Relaxed surfaces of In2AsP (P-4m2)

Miller indices refer to the conventional cell with roughly a = 4.2 Å, c = 6.0 Å. A slab's termination, or an adsorbate's site, needn't be the most stable one. Unless it was free, the lattice is the bulk crystal's, which may come from another functional.

A (100) slab (4 As, 8 In and 4 P atoms), relaxed in r2SCAN+rVV10 with the first 8 atoms held:
16
Lattice="4.2312 0 0 0 5.9804 0 0 0 29.1493" pbc="T T F"
As 0 0 11.401
In 2.116 1.542 11.401
P 2.116 2.99 13.517
In 0 4.438 13.517
As 0 0 15.632
In 2.116 1.542 15.632
P 2.116 2.99 17.748
In 0 4.438 17.748
As 0 5.82 6.883
In 2.116 1.13 7.661
In 0 4.499 9.188
P 2.116 3.037 9.317
As 0 0.024 19.87
In 2.116 1.573 19.914
In 0 4.042 21.573
P 2.116 2.806 22.165

A (112) slab (7 As, 14 In and 7 P atoms), relaxed in r2SCAN+rVV10:
28
Lattice="5.9839 0 0 0 8.46 0 0 0 27.0965" pbc="T T F"
As 0.127 4.256 6.892
P 0.075 8.411 7.017
In 4.88 2.087 7.635
In 4.777 6.347 7.676
In 1.369 4.261 9.24
In 1.42 8.407 9.199
As 2.894 2.118 9.314
P 2.895 6.32 9.358
As 5.929 0 11.409
P 5.909 4.215 11.398
In 4.421 6.308 11.438
In 4.397 2.136 11.481
P 2.9 2.109 13.548
In 1.395 4.184 13.501
As 2.89 6.339 13.548
In 1.395 0.034 13.595
In 4.397 2.082 15.616
P 5.909 0.003 15.699
As 5.929 4.218 15.688
In 4.421 6.37 15.659
P 2.895 6.358 17.739
As 2.894 2.1 17.782
In 1.42 4.271 17.898
In 1.369 8.417 17.856
In 4.777 6.331 19.421
In 4.88 2.131 19.462
P 0.075 4.267 20.079
As 0.127 8.422 20.205

A (001) slab (6 As, 12 In and 6 P atoms), relaxed in r2SCAN+rVV10 with the first 14 atoms held:
24
Lattice="5.9839 0 0 0 5.9839 0 0 0 32.2813" pbc="T T F"
As 0 0 11.608
As 2.992 2.992 11.608
In 1.496 1.496 13.15
In 4.488 4.488 13.15
P 2.992 0 14.599
P 0 2.992 14.599
In 4.488 1.496 16.047
In 1.496 4.488 16.047
As 0 0 17.589
As 2.992 2.992 17.589
In 1.496 1.496 19.131
In 4.488 4.488 19.131
P 2.992 0 20.579
P 0 2.992 20.579
In 4.488 4.488 8.285
P 2.805 0.187 8.504
P 0.187 2.805 8.504
In 4.488 1.496 10.045
In 1.496 4.488 10.045
In 4.488 1.496 22.046
In 1.496 4.488 22.046
As 3.246 3.246 23.689
As 5.73 5.73 23.689
In 1.496 1.496 23.907

A (111) slab (12 As, 24 In and 12 P atoms), relaxed in r2SCAN+rVV10:
48
Lattice="5.9839 0 0 0 13.3742 0 0 0 30.3946" pbc="T T F"
As 5.156 0.853 7.462
In 2.838 4.92 8.053
P 5.959 9.475 8.255
In 4.752 11.738 8.405
P 3.439 2.2 8.464
In 1.309 0.855 9.194
In 4.731 7.554 9.392
As 0.108 5.263 9.546
As 2.7 12.082 9.942
In 1.364 9.891 10.389
In 4.557 3.276 10.561
P 2.888 7.951 11.121
P 0.009 1.351 11.352
In 1.349 5.972 11.779
In 4.373 12.79 11.899
As 5.878 10.681 12.448
As 2.942 4.018 12.51
In 4.381 8.638 13.121
In 1.493 1.979 13.296
P 5.909 6.682 13.81
P 2.951 13.366 13.932
In 1.418 11.389 14.467
In 4.401 4.754 14.567
As 2.895 9.326 15.145
As 5.887 2.703 15.249
In 1.409 7.275 15.827
In 4.41 0.64 15.928
P 5.943 12.038 16.463
P 2.917 5.347 16.584
In 4.485 10.051 17.098
In 1.389 3.391 17.274
As 2.886 1.348 17.946
As 5.934 8.012 17.884
In 1.381 12.614 18.496
In 4.341 6.057 18.615
P 3.001 10.679 19.043
P 5.88 4.078 19.274
In 1.565 8.754 19.834
In 4.356 2.139 20.006
As 5.692 13.322 20.453
As 3.1 6.767 20.849
In 1.739 4.475 21.002
In 4.301 11.174 21.201
P 0.447 9.83 21.931
In 1.76 0.292 21.99
P 2.967 2.555 22.139
In 5.83 7.11 22.342
As 2.164 11.176 22.933
